Relaxed structures: Na2HgSnSe4

In Na2HgSnSe4, one Hg atom in 4 was replaced by Ga, Ag or In. All runs used one cell of 32 atoms, in which the atoms and the lattice relaxed.

Na2HgSnSe4 (I-4), relaxed in r2SCAN:
{"group": "I-4", "cell": {"a": 6.729, "c": 10.905}, "sites": [["Hg", "2b", 0, 0, 0.5], ["Na", "2a", 0, 0, 0], ["Na", "2c", 0, 0.5, 0.25], ["Se", "8g", 0.2153, 0.736, 0.6262], ["Sn", "2d", 0, 0.5, 0.75]]}

Ga substituting for Hg in Na2HgSnSe4 (I-4), 1 in 4, relaxed in r2SCAN:
{"group": "I-4", "cell": {"a": 9.622, "c": 20.83}, "sites": [["Ga", "2a", 0, 0, 0], ["Hg", "2b", 0, 0, 0.5], ["Hg", "2c", 0, 0.5, 0.25], ["Hg", "2d", 0, 0.5, 0.75], ["Na", "4e", 0, 0, 0.2693], ["Na", "4f", 0, 0.5, 0.5313], ["Na", "8g", 0.2356, 0.2616, 0.3822], ["Se", "8g", 0.0175, 0.7879, 0.9402], ["Se", "8g", 0.0186, 0.2517, 0.1937], ["Se", "8g", 0.0264, 0.2756, 0.672], ["Se", "8g", 0.0314, 0.7443, 0.448], ["Sn", "8g", 0.2324, 0.2514, 0.1219]]}

Ga substituting for Hg in Na2HgSnSe4 (I-4), 1 in 4, relaxed in PBEsol:
{"group": "I-4", "cell": {"a": 9.667, "c": 20.152}, "sites": [["Ga", "2a", 0, 0, 0], ["Hg", "2b", 0, 0, 0.5], ["Hg", "2c", 0, 0.5, 0.25], ["Hg", "2d", 0, 0.5, 0.75], ["Na", "4e", 0, 0, 0.2751], ["Na", "4f", 0, 0.5, 0.5376], ["Na", "8g", 0.2298, 0.2679, 0.3824], ["Se", "8g", 0.0135, 0.7877, 0.9396], ["Se", "8g", 0.0215, 0.2508, 0.1973], ["Se", "8g", 0.0228, 0.2797, 0.6704], ["Se", "8g", 0.0362, 0.746, 0.4502], ["Sn", "8g", 0.2334, 0.248, 0.1223]]}

Ga substituting for Hg in Na2HgSnSe4 (I-4), 1 in 4, relaxed in HSE06 (doubtful: it relaxed to a cell whose proportions differ from the given one's by over 8%):
{"group": "I-4", "cell": {"a": 9.437, "c": 22.269}, "sites": [["Ga", "2a", 0, 0, 0], ["Hg", "2b", 0, 0, 0.5], ["Hg", "2c", 0, 0.5, 0.25], ["Hg", "2d", 0, 0.5, 0.75], ["Na", "4e", 0, 0, 0.262], ["Na", "4f", 0, 0.5, 0.5095], ["Na", "8g", 0.2445, 0.2537, 0.3783], ["Se", "8g", 0.0177, 0.2549, 0.1898], ["Se", "8g", 0.0206, 0.7837, 0.9417], ["Se", "8g", 0.0266, 0.7535, 0.4405], ["Se", "8g", 0.0287, 0.2725, 0.6779], ["Sn", "8g", 0.2357, 0.2502, 0.1231]]}

Ag substituting for Hg in Na2HgSnSe4 (I-4), 1 in 4, spin-polarized, relaxed in r2SCAN:
{"group": "I-4", "cell": {"a": 9.892, "c": 19.271}, "sites": [["Ag", "2a", 0, 0, 0], ["Hg", "2b", 0, 0, 0.5], ["Hg", "2c", 0, 0.5, 0.25], ["Hg", "2d", 0, 0.5, 0.75], ["Na", "4e", 0, 0, 0.2754], ["Na", "4f", 0, 0.5, 0.0151], ["Na", "8g", 0.2235, 0.2261, 0.896], ["Se", "8g", 0.0143, 0.2727, 0.6779], ["Se", "8g", 0.0157, 0.7673, 0.4304], ["Se", "8g", 0.033, 0.2529, 0.1914], ["Se", "8g", 0.0534, 0.7577, 0.9608], ["Sn", "8g", 0.2466, 0.2486, 0.6234]]}

Ag substituting for Hg in Na2HgSnSe4 (I-4), 1 in 4, spin-polarized, relaxed in PBEsol:
{"group": "I-4", "cell": {"a": 9.87, "c": 18.904}, "sites": [["Ag", "2a", 0, 0, 0], ["Hg", "2b", 0, 0, 0.5], ["Hg", "2c", 0, 0.5, 0.25], ["Hg", "2d", 0, 0.5, 0.75], ["Na", "4e", 0, 0, 0.284], ["Na", "4f", 0, 0.5, 0.0195], ["Na", "8g", 0.2157, 0.2218, 0.8929], ["Se", "8g", 0.0097, 0.7715, 0.4269], ["Se", "8g", 0.0108, 0.2756, 0.6764], ["Se", "8g", 0.0363, 0.2528, 0.1941], ["Se", "8g", 0.0566, 0.7587, 0.9646], ["Sn", "8g", 0.245, 0.2474, 0.6229]]}

Ag substituting for Hg in Na2HgSnSe4 (I-4), 1 in 4, spin-polarized, relaxed in HSE06:
{"group": "I-4", "cell": {"a": 9.807, "c": 19.991}, "sites": [["Ag", "2a", 0, 0, 0], ["Hg", "2b", 0, 0, 0.5], ["Hg", "2c", 0, 0.5, 0.25], ["Hg", "2d", 0, 0.5, 0.75], ["Na", "4e", 0, 0, 0.2668], ["Na", "4f", 0, 0.5, 0.0138], ["Na", "8g", 0.2256, 0.2301, 0.8955], ["Se", "8g", 0.0173, 0.767, 0.4327], ["Se", "8g", 0.0175, 0.2712, 0.6795], ["Se", "8g", 0.031, 0.2564, 0.1884], ["Se", "8g", 0.0525, 0.7579, 0.9579], ["Sn", "8g", 0.2471, 0.2476, 0.623]]}

In substituting for Hg in Na2HgSnSe4 (I-4), 1 in 4, relaxed in r2SCAN:
{"group": "I-4", "cell": {"a": 9.486, "c": 22.262}, "sites": [["Hg", "2b", 0, 0, 0.5], ["Hg", "2c", 0, 0.5, 0.25], ["Hg", "2d", 0, 0.5, 0.75], ["In", "2a", 0, 0, 0], ["Na", "4e", 0, 0, 0.2556], ["Na", "4f", 0, 0.5, 0.5044], ["Na", "8g", 0.2425, 0.2499, 0.3746], ["Se", "8g", 0.0191, 0.7691, 0.937], ["Se", "8g", 0.0198, 0.2574, 0.1885], ["Se", "8g", 0.025, 0.7565, 0.4391], ["Se", "8g", 0.0263, 0.2656, 0.683], ["Sn", "8g", 0.2429, 0.2525, 0.1249]]}

In substituting for Hg in Na2HgSnSe4 (I-4), 1 in 4, relaxed in PBEsol:
{"group": "I-4", "cell": {"a": 9.505, "c": 21.841}, "sites": [["Hg", "2b", 0, 0, 0.5], ["Hg", "2c", 0, 0.5, 0.25], ["Hg", "2d", 0, 0.5, 0.75], ["In", "2a", 0, 0, 0], ["Na", "4e", 0, 0, 0.2551], ["Na", "4f", 0, 0.5, 0.5042], ["Na", "8g", 0.2411, 0.2494, 0.3744], ["Se", "8g", 0.018, 0.7692, 0.9367], ["Se", "8g", 0.0193, 0.2592, 0.189], ["Se", "8g", 0.0254, 0.7582, 0.4399], ["Se", "8g", 0.0259, 0.2664, 0.684], ["Sn", "8g", 0.2433, 0.2522, 0.1251]]}

In substituting for Hg in Na2HgSnSe4 (I-4), 1 in 4, relaxed in HSE06:
{"group": "I-4", "cell": {"a": 9.424, "c": 22.795}, "sites": [["Hg", "2b", 0, 0, 0.5], ["Hg", "2c", 0, 0.5, 0.25], ["Hg", "2d", 0, 0.5, 0.75], ["In", "2a", 0, 0, 0], ["Na", "4e", 0, 0, 0.2533], ["Na", "4f", 0, 0.5, 0.5021], ["Na", "8g", 0.2434, 0.249, 0.3749], ["Se", "8g", 0.021, 0.2598, 0.1872], ["Se", "8g", 0.0214, 0.7687, 0.937], ["Se", "8g", 0.026, 0.7589, 0.4383], ["Se", "8g", 0.0263, 0.2653, 0.6839], ["Sn", "8g", 0.2449, 0.2524, 0.1252]]}
